Relaxed surfaces of ThNa2As2 (P-3m1)

Miller indices refer to the conventional cell with roughly a = 4.5 Å, c = 7.4 Å. A slab's termination, or an adsorbate's site, needn't be the most stable one. Unless it was free, the lattice is the bulk crystal's, which may come from another functional.

A (0001) slab (4 As, 4 Na and 2 Th atoms), relaxed in r2SCAN+rVV10:
10
Lattice="4.4758 0 0 -2.2379 3.8762 0 0 0 28.8313" pbc="T T F"
Na 2.238 1.292 7.835
As 0 2.584 9.095
Th 0 0 10.658
As 2.238 1.292 12.221
Na 0 2.584 13.51
Na 2.238 1.292 15.321
As 0 2.584 16.611
Th 0 0 18.173
As 2.238 1.292 19.736
Na 0 2.584 20.997
